Relaxed crystal structures

Zn2In3Sn (P-4m2), relaxed in r2SCAN:
{"group": "P-4m2", "cell": {"a": 4.665, "c": 6.539}, "sites": [["Sn", "1a", 0, 0, 0], ["In", "1b", 0.5, 0.5, 0], ["In", "1c", 0.5, 0.5, 0.5], ["In", "1d", 0, 0, 0.5], ["Zn", "2g", 0, 0.5, 0.2512]]}

ZnIn8Pb2 (P4/mmm), relaxed in r2SCAN:
{"group": "P4/mmm", "cell": {"a": 4.51, "c": 14.493}, "sites": [["Zn", "1a", 0, 0, 0], ["In", "4i", 0, 0.5, 0.1204], ["Pb", "2g", 0, 0, 0.3236], ["In", "2h", 0.5, 0.5, 0.2828], ["In", "2e", 0, 0.5, 0.5]]}

ZnIn4Bi2 (I4/mmm), relaxed in r2SCAN:
{"group": "I4/mmm", "cell": {"a": 4.719, "c": 17.615}, "sites": [["Zn", "2a", 0, 0, 0], ["In", "8g", 0, 0.5, 0.0901], ["Bi", "4e", 0, 0, 0.2962]]}

ZnIn6Pb4 (I4/mmm), relaxed in r2SCAN:
{"group": "I4/mmm", "cell": {"a": 4.581, "c": 29.445}, "sites": [["Zn", "2a", 0, 0, 0], ["In", "8g", 0, 0.5, 0.0566], ["Pb", "4e", 0, 0, 0.173], ["Pb", "4e", 0, 0, 0.3663], ["In", "4d", 0, 0.5, 0.25]]}

ZnIn3Pb3 (P4/nmm), relaxed in r2SCAN:
{"group": "P4/nmm", "origin": 1, "cell": {"a": 4.703, "c": 17.513}, "sites": [["In", "2a", 0, 0, 0], ["Zn", "2c", 0, 0.5, 0.0904], ["In", "4f", 0, 0, 0.1848], ["Pb", "2c", 0, 0.5, 0.363], ["Pb", "2c", 0, 0.5, 0.6886], ["Pb", "2b", 0, 0, 0.5]]}
